Relaxed crystal structures

Sr4PbTe5 (I4/m), relaxed in r2SCAN+rVV10:
{"group": "I4/m", "cell": {"a": 10.5, "c": 6.631}, "sites": [["Pb", "2a", 0, 0, 0], ["Sr", "8h", 0.2006, 0.3998, 0], ["Te", "2b", 0, 0, 0.5], ["Te", "8h", 0.2977, 0.099, 0]]}

Sr4SnTe5 (I4), relaxed in r2SCAN+rVV10:
{"group": "I4", "cell": {"a": 10.471, "c": 6.63}, "sites": [["Sn", "2a", 0, 0, 0.02], ["Sr", "8c", 0.1999, 0.4003, -0.0015], ["Te", "2a", 0, 0, 0.4751], ["Te", "8c", 0.295, 0.0983, -0.0008]]}

Ca4PbTe5 (I4/m), relaxed in r2SCAN+rVV10:
{"group": "I4/m", "cell": {"a": 10.093, "c": 6.393}, "sites": [["Pb", "2a", 0, 0, 0], ["Ca", "8h", 0.2005, 0.3973, 0], ["Te", "2b", 0, 0, 0.5], ["Te", "8h", 0.3041, 0.1014, 0]]}

Sr2PbTe3 (Immm), relaxed in r2SCAN+rVV10:
{"group": "Immm", "cell": {"a": 4.679, "b": 14.062, "c": 6.607}, "sites": [["Pb", "2a", 0, 0, 0], ["Sr", "4g", 0, 0.3336, 0], ["Te", "2c", 0.5, 0.5, 0], ["Te", "4h", 0, 0.3359, 0.5]]}

Ca2PbTe3 (Immm), relaxed in r2SCAN+rVV10:
{"group": "Immm", "cell": {"a": 4.522, "b": 13.628, "c": 6.405}, "sites": [["Pb", "2a", 0, 0, 0], ["Ca", "4g", 0, 0.3348, 0], ["Te", "2c", 0.5, 0.5, 0], ["Te", "4h", 0, 0.3291, 0.5]]}

Ca2PbTe3 (I4/mmm), relaxed in r2SCAN+rVV10:
{"group": "I4/mmm", "cell": {"a": 4.527, "c": 19.248}, "sites": [["Pb", "2a", 0, 0, 0], ["Ca", "4e", 0, 0, 0.3338], ["Te", "2b", 0, 0, 0.5], ["Te", "4e", 0, 0, 0.1683]]}

Ca2PbTe3 (P4/nmm), relaxed in r2SCAN+rVV10:
{"group": "P4/nmm", "origin": 2, "cell": {"a": 4.528, "c": 19.209}, "sites": [["Pb", "2c", 0.25, 0.25, 0.0834], ["Te", "2c", 0.25, 0.25, 0.2525], ["Ca", "2c", 0.25, 0.25, 0.4179], ["Te", "2c", 0.25, 0.25, 0.5825], ["Ca", "2c", 0.25, 0.25, 0.7476], ["Te", "2c", 0.25, 0.25, 0.9136]]}
